Relaxed structures: InOBr on CdPSe3

In the stack, the two sheets are strained by up to about 3% to share a cell.

The stack (Br30Cd12In30O30P12Se36), relaxed in r2SCAN+rVV10:
150
Lattice="11.1014 0 0 0 19.9396 0 0 0 26.9786" pbc="T T F"
Se 7.365 2.104 7.004
Se 0.073 2.232 6.998
Se 3.665 2.295 6.998
Se 1.814 5.429 7.004
Se 5.624 5.553 6.995
Se 9.217 5.618 6.998
Se 7.365 8.751 7.005
Se 0.073 8.88 6.997
Se 3.665 8.943 6.998
Se 1.815 12.076 7.006
Se 5.624 12.201 6.997
Se 9.217 12.265 6.999
Se 7.365 15.398 7.006
Se 0.073 15.525 6.998
Se 3.665 15.589 6.999
Se 1.815 18.722 7.006
Se 5.624 18.846 6.997
Se 9.216 18.911 7
P 7.4 0.004 7.644
P 1.85 3.329 7.644
P 7.4 6.649 7.641
P 1.85 9.975 7.644
P 7.4 13.296 7.645
P 1.85 16.621 7.647
Cd 3.705 0.002 8.714
Cd 9.255 3.325 8.714
Cd 3.705 6.647 8.711
Cd 9.255 9.972 8.715
Cd 3.705 13.295 8.716
Cd 9.255 16.618 8.717
Cd 11.097 -0.002 8.832
Cd 5.546 3.322 8.831
Cd 11.097 6.643 8.829
Cd 5.546 9.968 8.832
Cd 11.097 13.291 8.833
Cd 5.546 16.615 8.834
P 1.852 3.323 9.904
P 7.4 6.64 9.898
P 1.851 9.968 9.905
P 7.401 13.289 9.907
P 1.851 16.613 9.91
P 7.4 19.937 9.904
Se 5.582 1.036 10.536
Se 9.176 1.101 10.542
Se 1.884 1.222 10.541
Se 3.633 4.417 10.55
Se 7.44 4.542 10.545
Se 5.58 7.671 10.531
Se 9.175 7.738 10.538
Se 1.882 7.86 10.525
Se 7.439 11.186 10.547
Se 1.884 14.508 10.545
Se 0.037 4.353 10.553
Se 0.036 10.996 10.56
Se 3.631 11.058 10.557
Se 5.583 14.32 10.551
Se 9.177 14.385 10.555
Se 0.035 17.646 10.559
Se 3.63 17.709 10.559
Se 7.438 17.838 10.554
Br 2.164 0.162 14.08
Br 5.865 0.163 14.085
Br 9.567 0.163 14.082
Br 2.154 4.157 14.074
Br 5.855 4.157 14.07
Br 9.556 4.158 14.071
Br 2.166 8.15 14.09
Br 5.867 8.151 14.089
Br 9.569 8.15 14.088
Br 2.157 12.135 14.07
Br 5.858 12.134 14.071
Br 9.56 12.134 14.07
Br 2.16 16.124 14.075
Br 5.861 16.124 14.071
Br 9.562 16.123 14.071
In 0.311 0.168 16.015
In 4.011 0.168 16.016
In 7.712 0.168 16.016
In 0.311 4.157 16.011
In 4.011 4.157 16.011
In 7.712 4.158 16.011
In 0.311 8.148 16.019
In 4.012 8.148 16.019
In 7.712 8.148 16.019
In 0.309 12.134 16.011
In 4.01 12.134 16.011
In 7.711 12.134 16.011
In 0.31 16.121 16.011
In 4.011 16.121 16.012
In 7.711 16.121 16.011
O 0.311 2.164 16.709
O 4.011 2.164 16.708
O 7.711 2.164 16.708
O 0.31 6.151 16.709
O 4.011 6.151 16.708
O 7.711 6.151 16.708
O 0.31 10.142 16.711
O 4.011 10.142 16.711
O 7.711 10.142 16.711
O 0.311 14.128 16.709
O 4.012 14.128 16.708
O 7.712 14.128 16.708
O 0.31 18.114 16.711
O 4.01 18.114 16.711
O 7.711 18.114 16.711
O 2.159 0.17 17.339
O 5.86 0.17 17.341
O 9.56 0.17 17.341
O 2.161 4.158 17.338
O 5.862 4.158 17.338
O 9.562 4.158 17.338
O 2.159 8.146 17.342
O 5.86 8.146 17.342
O 9.56 8.146 17.342
O 2.161 12.134 17.338
O 5.861 12.134 17.338
O 9.561 12.134 17.337
O 2.161 16.121 17.338
O 5.861 16.121 17.338
O 9.562 16.121 17.338
In 2.162 2.165 18.037
In 5.863 2.165 18.037
In 9.563 2.165 18.037
In 2.161 6.15 18.037
In 5.862 6.15 18.037
In 9.562 6.15 18.037
In 2.159 10.14 18.037
In 5.86 10.14 18.037
In 9.561 10.14 18.037
In 2.161 14.128 18.036
In 5.861 14.128 18.037
In 9.562 14.128 18.036
In 2.159 18.115 18.036
In 5.859 18.115 18.037
In 9.56 18.115 18.037
Br 0.31 2.163 19.971
Br 4.01 2.163 19.971
Br 7.711 2.163 19.971
Br 0.309 6.152 19.971
Br 4.01 6.152 19.971
Br 7.71 6.152 19.971
Br 0.309 10.14 19.972
Br 4.009 10.14 19.972
Br 7.71 10.14 19.972
Br 0.309 14.127 19.971
Br 4.01 14.127 19.971
Br 7.71 14.127 19.971
Br 0.309 18.115 19.972
Br 4.009 18.115 19.972
Br 7.71 18.115 19.972
